Relaxed crystal structures

LaMnRuO6 (P312), relaxed in r2SCAN+U:
{"group": "P312", "cell": {"a": 5.076, "c": 5.186}, "sites": [["La", "1a", 0, 0, 0], ["Mn", "1d", "1/3", "2/3", 0.5], ["Ru", "1f", "2/3", "1/3", 0.5], ["O", "6l", 0.37, -0.0073, 0.295]]}

LaMnOsO6 (P312), relaxed in r2SCAN+U:
{"group": "P312", "cell": {"a": 5.101, "c": 5.188}, "sites": [["La", "1a", 0, 0, 0], ["Mn", "1d", "1/3", "2/3", 0.5], ["Os", "1f", "2/3", "1/3", 0.5], ["O", "6l", 0.3676, -0.0082, 0.2953]]}

YMnOsO6 (P312), relaxed in r2SCAN+U:
{"group": "P312", "cell": {"a": 5.053, "c": 4.864}, "sites": [["Y", "1a", 0, 0, 0], ["Mn", "1d", "1/3", "2/3", 0.5], ["Os", "1f", "2/3", "1/3", 0.5], ["O", "6l", 0.3568, -0.0062, 0.2839]]}

BiMnOsO6 (P312), relaxed in r2SCAN+U:
{"group": "P312", "cell": {"a": 5.101, "c": 4.944}, "sites": [["Bi", "1a", 0, 0, 0], ["Mn", "1d", "1/3", "2/3", 0.5], ["Os", "1f", "2/3", "1/3", 0.5], ["O", "6l", 0.3661, -0.0078, 0.2866]]}
